Relaxed structures from a DFT study of atomic H adsorbed on Ir(111) precovered with 2.5 (EtCp) per nm²

They can include metastable forms and reference structures, such as a clean host or a free molecule. Learned potentials proposed many of the starting structures, and made any amorphous part.

A slab (C28H36Ir150), relaxed in rev-vdW-DF2 with the first 100 atoms held:
214
Lattice="13.643 0 0 -6.8215 11.8152 0 0 0 30" pbc="T T F"
Ir 1.364 0.788 6
Ir 4.093 0.788 6
Ir 6.821 0.788 6
Ir 9.55 0.788 6
Ir 12.279 0.788 6
Ir 0 3.151 6
Ir 2.729 3.151 6
Ir 5.457 3.151 6
Ir 8.186 3.151 6
Ir 10.914 3.151 6
Ir -1.364 5.514 6
Ir 1.364 5.514 6
Ir 4.093 5.514 6
Ir 6.822 5.514 6
Ir 9.55 5.514 6
Ir -2.729 7.877 6
Ir 0 7.877 6
Ir 2.729 7.877 6
Ir 5.457 7.877 6
Ir 8.186 7.877 6
Ir -4.093 10.24 6
Ir -1.364 10.24 6
Ir 1.364 10.24 6
Ir 4.093 10.24 6
Ir 6.822 10.24 6
Ir 0 0 8.228
Ir 2.729 0 8.228
Ir 5.457 0 8.228
Ir 8.186 0 8.228
Ir 10.914 0 8.228
Ir -1.364 2.363 8.228
Ir 1.364 2.363 8.228
Ir 4.093 2.363 8.228
Ir 6.822 2.363 8.228
Ir 9.55 2.363 8.228
Ir -2.729 4.726 8.228
Ir 0 4.726 8.228
Ir 2.729 4.726 8.228
Ir 5.457 4.726 8.228
Ir 8.186 4.726 8.228
Ir -4.093 7.089 8.228
Ir -1.364 7.089 8.228
Ir 1.364 7.089 8.228
Ir 4.093 7.089 8.228
Ir 6.821 7.089 8.228
Ir -5.457 9.452 8.228
Ir -2.729 9.452 8.228
Ir 0 9.452 8.228
Ir 2.729 9.452 8.228
Ir 5.457 9.452 8.228
Ir 0 1.575 10.456
Ir 2.729 1.575 10.456
Ir 5.457 1.575 10.456
Ir 8.186 1.575 10.456
Ir 10.914 1.575 10.456
Ir -1.364 3.938 10.456
Ir 1.364 3.938 10.456
Ir 4.093 3.938 10.456
Ir 6.822 3.938 10.456
Ir 9.55 3.938 10.456
Ir -2.729 6.301 10.456
Ir 0 6.301 10.456
Ir 2.729 6.301 10.456
Ir 5.457 6.301 10.456
Ir 8.186 6.301 10.456
Ir -4.093 8.665 10.456
Ir -1.364 8.665 10.456
Ir 1.364 8.665 10.456
Ir 4.093 8.665 10.456
Ir 6.821 8.665 10.456
Ir -5.457 11.027 10.456
Ir -2.729 11.027 10.456
Ir 0 11.027 10.456
Ir 2.729 11.027 10.456
Ir 5.457 11.027 10.456
Ir 1.364 0.788 12.684
Ir 4.093 0.788 12.684
Ir 6.821 0.788 12.684
Ir 9.55 0.788 12.684
Ir 12.279 0.788 12.684
Ir 0 3.151 12.684
Ir 2.729 3.151 12.684
Ir 5.457 3.151 12.684
Ir 8.186 3.151 12.684
Ir 10.914 3.151 12.684
Ir -1.364 5.514 12.684
Ir 1.364 5.514 12.684
Ir 4.093 5.514 12.684
Ir 6.822 5.514 12.684
Ir 9.55 5.514 12.684
Ir -2.729 7.877 12.684
Ir 0 7.877 12.684
Ir 2.729 7.877 12.684
Ir 5.457 7.877 12.684
Ir 8.186 7.877 12.684
Ir -4.093 10.24 12.684
Ir -1.364 10.24 12.684
Ir 1.364 10.24 12.684
Ir 4.093 10.24 12.684
Ir 6.822 10.24 12.684
Ir 2.723 0.017 14.907
Ir 8.197 0.019 14.906
Ir 10.922 0.017 14.924
Ir 13.633 0.005 14.914
Ir 12.272 2.348 14.93
Ir 1.359 2.364 14.911
Ir 4.067 2.353 14.899
Ir 6.835 2.352 14.901
Ir 9.554 2.358 14.909
Ir -2.729 4.73 14.923
Ir 0.005 4.728 14.928
Ir 2.704 4.714 14.901
Ir 5.454 4.729 14.896
Ir 8.2 4.721 14.89
Ir -4.071 7.075 14.903
Ir -1.367 7.088 14.906
Ir 1.359 7.081 14.891
Ir 4.091 7.111 14.904
Ir 6.826 7.109 14.896
Ir -2.712 9.439 14.904
Ir -0.011 9.446 14.907
Ir 2.741 9.445 14.92
Ir 8.175 9.443 14.914
Ir 5.458 9.453 14.91
Ir -1.362 11.813 14.871
Ir -1.367 3.937 17.029
Ir 4.118 3.958 17.038
Ir 6.785 3.956 17.041
Ir 5.461 6.262 17.04
Ir 8.18 6.289 17.05
Ir -4.101 8.668 17.037
Ir -5.418 11.005 17.034
Ir 2.704 11.01 17.036
Ir 0.002 1.567 17.13
Ir 5.453 1.558 17.05
Ir 9.525 3.959 17.123
Ir 0.019 6.319 17.133
Ir 2.718 6.307 17.057
Ir 1.379 8.674 17.052
Ir -2.709 11.045 17.053
Ir -0.022 11.041 17.058
Ir 5.472 11.021 17.132
Ir 2.765 1.551 17.309
Ir 8.129 1.567 17.289
Ir 10.901 1.567 17.306
Ir 1.377 3.956 17.281
Ir -2.746 6.311 17.289
Ir 4.062 8.648 17.304
Ir 6.85 8.64 17.27
Ir -1.359 8.716 17.303
C 0.486 1.841 19.183
C 9.489 3.439 19.177
C -0.465 6.603 19.185
C 5.537 10.437 19.183
C 10.172 1.149 19.332
C 1.863 1.264 19.282
C 10.654 2.503 19.277
C 8.287 2.557 19.258
C 0.693 3.322 19.264
C 2.101 3.612 19.318
C -1.855 6.045 19.268
C -2.805 7.125 19.321
C -0.649 8.083 19.277
C 6.208 8.139 19.301
C 4.71 8.171 19.349
C 6.695 9.492 19.261
C 4.327 9.56 19.283
C 8.676 1.172 19.36
C 2.85 2.315 19.361
C -2.05 8.42 19.36
H 7.333 2.933 19.638
H 2.033 0.267 19.697
H 11.602 2.814 19.717
H -0.066 3.981 19.686
H -2.049 5.063 19.699
H 6.762 7.299 19.727
H 0.139 8.726 19.679
H 7.655 9.801 19.679
H 3.389 9.924 19.709
H 10.714 0.343 19.823
H -0.281 1.405 19.837
H 4.829 2.99 19.841
H 9.488 4.335 19.812
H 2.52 4.513 19.769
H 4.275 6.131 19.843
H 0.303 6.16 19.835
H -3.796 7.043 19.775
H -3.608 9.813 19.844
H 1.339 10.952 19.829
H 5.592 11.31 19.846
H 4.61 1.238 19.932
H 2.881 7.219 19.934
H -1.978 10.486 19.918
H 6.827 0.282 19.955
C 7.902 0.156 20.167
C 4.125 2.202 20.162
C 3.959 7.14 20.16
C -2.574 9.589 20.159
C 8.165 0.304 21.672
C 3.855 2.313 21.669
C 4.202 7.322 21.665
C -2.525 9.311 21.668
H 9.229 0.157 21.912
H 3.392 3.279 21.924
H 5.271 7.235 21.91
H -3.13 8.431 21.935
H 7.878 1.307 22.025
H 3.177 1.516 22.01
H 3.859 8.312 22.004
H -1.493 9.121 22
H 4.793 2.229 22.24
H 3.661 6.558 22.243
H -2.912 10.172 22.235
H 0.764 11.378 22.243
